Relaxed surfaces of Th3IrTe2 (C2/m)

Miller indices refer to the conventional cell with roughly a = 7.6 Å, b = 13.1 Å, c = 7.9 Å, beta = 108.8°. A slab's termination, or an adsorbate's site, needn't be the most stable one. Unless it was free, the lattice is the bulk crystal's, which may come from another functional.

A (10-1) slab with H added as an adsorbate (1 H, 6 Ir, 12 Te and 18 Th atoms), relaxed in r2SCAN with the first 22 atoms held:
37
Lattice="9.0259 0 0 0 13.1488 0 0 0 22.5109" pbc="T T F"
Te 6.813 6.574 6.579
Te 2.331 2.064 6.732
Te 2.467 6.574 6.717
Te 2.331 11.085 6.732
Th 5.018 0 6.921
Th 8.623 0 6.877
Th 4.836 4.061 6.924
Th 4.836 9.088 6.924
Ir 6.802 2.134 7.018
Ir 6.802 11.015 7.018
Th 8.863 4.111 7.225
Th 8.863 9.037 7.225
Th 6.941 2.398 9.872
Th 1.855 6.574 9.925
Th 6.941 10.75 9.872
Te 0 0 10.005
Te 4.513 0 10.005
Ir 0 4.372 10.005
Te 4.513 4.543 10.005
Te 4.513 8.606 10.005
Ir 0 8.777 10.005
Th 7.171 6.574 10.086
Th 2.082 10.748 10.142
Th 2.085 2.398 10.19
Th 0.15 4.137 12.78
Th 0.154 9.014 12.779
Ir 2.224 10.994 12.991
Ir 2.224 2.199 13.07
Th 4.202 4.094 13.073
Th 4.197 9.061 13.08
Th 0.372 13.07 13.14
Th 4.015 13.11 13.087
Te 6.689 2.06 13.302
Te 6.564 6.602 13.312
Te 6.684 11.078 13.292
Te 2.204 6.572 13.427
H 2.18 0.962 14.35

A (10-1) slab with H added as an adsorbate (1 H, 6 Ir, 12 Te and 18 Th atoms), relaxed in r2SCAN with the first 22 atoms held:
37
Lattice="9.0259 0 0 0 13.1488 0 0 0 22.5109" pbc="T T F"
Te 6.813 6.574 6.579
Te 2.331 2.064 6.732
Te 2.467 6.574 6.717
Te 2.331 11.085 6.732
Th 5.018 0 6.921
Th 8.623 0 6.877
Th 4.836 4.061 6.924
Th 4.836 9.088 6.924
Ir 6.802 2.134 7.018
Ir 6.802 11.015 7.018
Th 8.863 4.111 7.225
Th 8.863 9.037 7.225
Th 6.941 2.398 9.872
Th 1.855 6.574 9.925
Th 6.941 10.75 9.872
Te 0 0 10.005
Te 4.513 0 10.005
Ir 0 4.372 10.005
Te 4.513 4.543 10.005
Te 4.513 8.606 10.005
Ir 0 8.777 10.005
Th 7.171 6.574 10.086
Th 2.084 2.405 10.132
Th 2.099 10.751 10.177
Th 0.165 4.12 12.779
Th 0.121 8.993 12.793
Ir 2.229 2.155 12.984
Ir 2.209 11.031 13.049
Th 0.42 0.016 13.127
Th 3.995 0.027 13.091
Th 4.207 4.078 13.079
Th 4.249 9.041 13.071
Te 6.693 2.09 13.311
Te 6.6 6.59 13.313
Te 6.698 11.087 13.294
Te 2.222 6.563 13.396
H 2.208 9.721 14.201

A (10-1) slab with OH added as an adsorbate (1 H, 6 Ir, 1 O, 12 Te and 18 Th atoms), relaxed in r2SCAN with the first 22 atoms held:
38
Lattice="9.0259 0 0 0 13.1488 0 0 0 22.5109" pbc="T T F"
Te 6.813 6.574 6.579
Te 2.331 2.064 6.732
Te 2.467 6.574 6.717
Te 2.331 11.085 6.732
Th 5.018 0 6.921
Th 8.623 0 6.877
Th 4.836 4.061 6.924
Th 4.836 9.088 6.924
Ir 6.802 2.134 7.018
Ir 6.802 11.015 7.018
Th 8.863 4.111 7.225
Th 8.863 9.037 7.225
Th 6.941 2.398 9.872
Th 1.855 6.574 9.925
Th 6.941 10.75 9.872
Te 0 0 10.005
Te 4.513 0 10.005
Ir 0 4.372 10.005
Te 4.513 4.543 10.005
Te 4.513 8.606 10.005
Ir 0 8.777 10.005
Th 7.171 6.574 10.086
Th 2.074 10.741 10.135
Th 2.084 2.407 10.162
Th 0.192 4.08 12.806
Th 0.115 9.019 12.784
Ir 2.182 2.123 12.951
Ir 2.207 11.015 13.002
Th 3.97 0.053 13.084
Th 4.146 9.12 13.092
Th 0.365 13.057 13.134
Te 6.738 2.023 13.241
Te 6.609 6.655 13.284
Te 6.648 11.084 13.279
Te 2.191 6.6 13.372
Th 4.266 4.106 13.453
O 4.35 4.177 15.535
H 4.119 4.013 16.45

A (10-1) slab (6 Ir, 12 Te and 18 Th atoms), relaxed in r2SCAN with the first 22 atoms held:
36
Lattice="9.0259 0 0 0 13.1488 0 0 0 22.5109" pbc="T T F"
Te 6.813 6.574 6.579
Te 2.331 2.064 6.732
Te 2.467 6.574 6.717
Te 2.331 11.085 6.732
Th 5.018 0 6.921
Th 8.623 0 6.877
Th 4.836 4.061 6.924
Th 4.836 9.088 6.924
Ir 6.802 2.134 7.018
Ir 6.802 11.015 7.018
Th 8.863 4.111 7.225
Th 8.863 9.037 7.225
Th 6.941 2.398 9.872
Th 1.855 6.574 9.925
Th 6.941 10.75 9.872
Te 0 0 10.005
Te 4.513 0 10.005
Ir 0 4.372 10.005
Te 4.513 4.543 10.005
Te 4.513 8.606 10.005
Ir 0 8.777 10.005
Th 7.171 6.574 10.086
Th 2.082 2.399 10.142
Th 2.083 10.749 10.141
Th 0.166 4.113 12.788
Th 0.161 9.035 12.788
Ir 2.227 2.14 12.993
Ir 2.225 11.015 12.994
Th 4.004 0.004 13.093
Th 4.192 4.064 13.089
Th 4.186 9.09 13.088
Th 0.403 13.146 13.136
Te 6.695 2.07 13.287
Te 6.566 6.585 13.296
Te 6.692 11.084 13.281
Te 2.213 6.575 13.429

A (131) slab (6 Ir, 12 Te and 18 Th atoms), relaxed in r2SCAN:
36
Lattice="10.0316 0 0 4.2924 11.8607 0 0 0 22.4892" pbc="T T F"
Te 9.142 6.894 7.835
Te 5.198 4.912 7.91
Te 6.987 0.933 7.971
Te 12.971 8.813 7.992
Th 0.375 0.177 8.114
Th 9.784 10.015 8.09
Th 3.605 1.778 8.201
Th 2.03 5.52 8.181
Ir 1.095 2.898 8.283
Ir 7.211 10.93 8.258
Th 8.425 3.789 8.456
Th 6.196 8.231 8.459
Th 10.827 3.067 11.134
Te 10.365 9.849 11.138
Th 7.216 10.595 11.101
Te 0 0 11.245
Ir 8.107 3.947 11.247
Th 5.474 5.136 11.189
Te 2.146 5.93 11.245
Ir 6.217 7.914 11.242
Th 8.85 6.725 11.3
Th 7.108 1.266 11.388
Te 3.959 2.012 11.351
Th 3.497 8.794 11.356
Th 8.127 3.63 14.03
Th 5.899 8.072 14.033
Ir 7.113 0.931 14.231
Ir 13.229 8.963 14.207
Th 12.294 6.341 14.308
Th 10.719 10.083 14.288
Th 4.54 1.846 14.399
Th 13.949 11.684 14.375
Te 1.353 3.048 14.497
Te 7.337 10.927 14.518
Te 9.126 6.949 14.58
Te 5.182 4.967 14.654

A (131) slab with H added as an adsorbate (1 H, 6 Ir, 12 Te and 18 Th atoms), relaxed in r2SCAN with the first 22 atoms held:
37
Lattice="10.0316 0 0 4.2924 11.8607 0 0 0 22.4892" pbc="T T F"
Te 9.142 6.894 6.585
Te 6.987 0.933 6.721
Te 5.198 4.912 6.66
Te 12.971 8.813 6.742
Th 9.784 10.015 6.84
Th 0.375 0.177 6.864
Th 2.03 5.52 6.931
Th 3.605 1.778 6.951
Ir 1.095 2.898 7.033
Ir 7.211 10.93 7.008
Th 8.425 3.789 7.206
Th 6.196 8.231 7.209
Th 10.827 3.067 9.884
Th 5.474 5.136 9.939
Te 10.365 9.849 9.888
Th 7.216 10.595 9.851
Te 0 0 9.995
Ir 8.107 3.947 9.997
Te 2.146 5.93 9.995
Ir 6.217 7.914 9.992
Te 3.959 2.012 10.101
Th 8.85 6.725 10.05
Th 7.107 1.273 10.129
Th 3.487 8.79 10.149
Th 8.122 3.639 12.773
Th 5.963 8.043 12.792
Ir 7.088 0.955 12.973
Th 12.276 6.29 13.046
Ir 13.23 8.992 13.022
Th 10.697 10.118 13.027
Th 4.51 1.852 13.146
Th 13.916 11.678 13.128
Te 1.339 3.061 13.262
Te 9.13 6.972 13.344
Te 7.298 10.94 13.273
Te 5.184 4.947 13.371
H 3.781 7.782 14.152

A (131) slab with H added as an adsorbate (1 H, 6 Ir, 12 Te and 18 Th atoms), relaxed in r2SCAN with the first 22 atoms held:
37
Lattice="10.0316 0 0 4.2924 11.8607 0 0 0 22.4892" pbc="T T F"
Te 9.142 6.894 6.585
Te 6.987 0.933 6.721
Te 5.198 4.912 6.66
Te 12.971 8.813 6.742
Th 9.784 10.015 6.84
Th 0.375 0.177 6.864
Th 2.03 5.52 6.931
Th 3.605 1.778 6.951
Ir 1.095 2.898 7.033
Ir 7.211 10.93 7.008
Th 8.425 3.789 7.206
Th 6.196 8.231 7.209
Th 10.827 3.067 9.884
Th 5.474 5.136 9.939
Te 10.365 9.849 9.888
Th 7.216 10.595 9.851
Te 0 0 9.995
Ir 8.107 3.947 9.997
Te 2.146 5.93 9.995
Ir 6.217 7.914 9.992
Te 3.959 2.012 10.101
Th 8.85 6.725 10.05
Th 7.111 1.271 10.135
Th 3.494 8.8 10.159
Th 8.128 3.659 12.769
Th 5.927 8.045 12.772
Ir 7.109 0.944 12.977
Th 12.302 6.306 13.043
Ir 3.231 8.901 13.043
Th 10.699 10.099 13.032
Th 4.542 1.846 13.147
Th 13.95 11.768 13.133
Te 1.336 2.994 13.256
Te 7.34 10.922 13.258
Te 5.185 4.959 13.405
Te 9.155 6.968 13.361
H 12.779 10.031 14.321

A (131) slab with OH added as an adsorbate (1 H, 6 Ir, 1 O, 12 Te and 18 Th atoms), relaxed in r2SCAN with the first 22 atoms held:
38
Lattice="10.0316 0 0 4.2924 11.8607 0 0 0 22.4892" pbc="T T F"
Te 9.142 6.894 6.585
Te 6.987 0.933 6.721
Te 5.198 4.912 6.66
Te 12.971 8.813 6.742
Th 9.784 10.015 6.84
Th 0.375 0.177 6.864
Th 2.03 5.52 6.931
Th 3.605 1.778 6.951
Ir 1.095 2.898 7.033
Ir 7.211 10.93 7.008
Th 8.425 3.789 7.206
Th 6.196 8.231 7.209
Th 10.827 3.067 9.884
Th 5.474 5.136 9.939
Te 10.365 9.849 9.888
Th 7.216 10.595 9.851
Te 0 0 9.995
Ir 8.107 3.947 9.997
Te 2.146 5.93 9.995
Ir 6.217 7.914 9.992
Te 3.959 2.012 10.101
Th 8.85 6.725 10.05
Th 3.502 8.797 10.101
Th 7.097 1.28 10.16
Th 8.133 3.626 12.8
Th 5.919 8.069 12.778
Ir 7.181 0.944 12.933
Ir 13.249 8.972 12.961
Th 10.748 10.128 13.024
Th 12.299 6.367 13.058
Th 14.027 11.659 13.121
Te 1.297 3.081 13.25
Te 7.361 10.878 13.245
Te 9.135 6.958 13.318
Te 5.181 4.999 13.354
Th 4.48 1.854 13.471
O 4.395 1.901 15.558
H 4.633 1.866 16.484
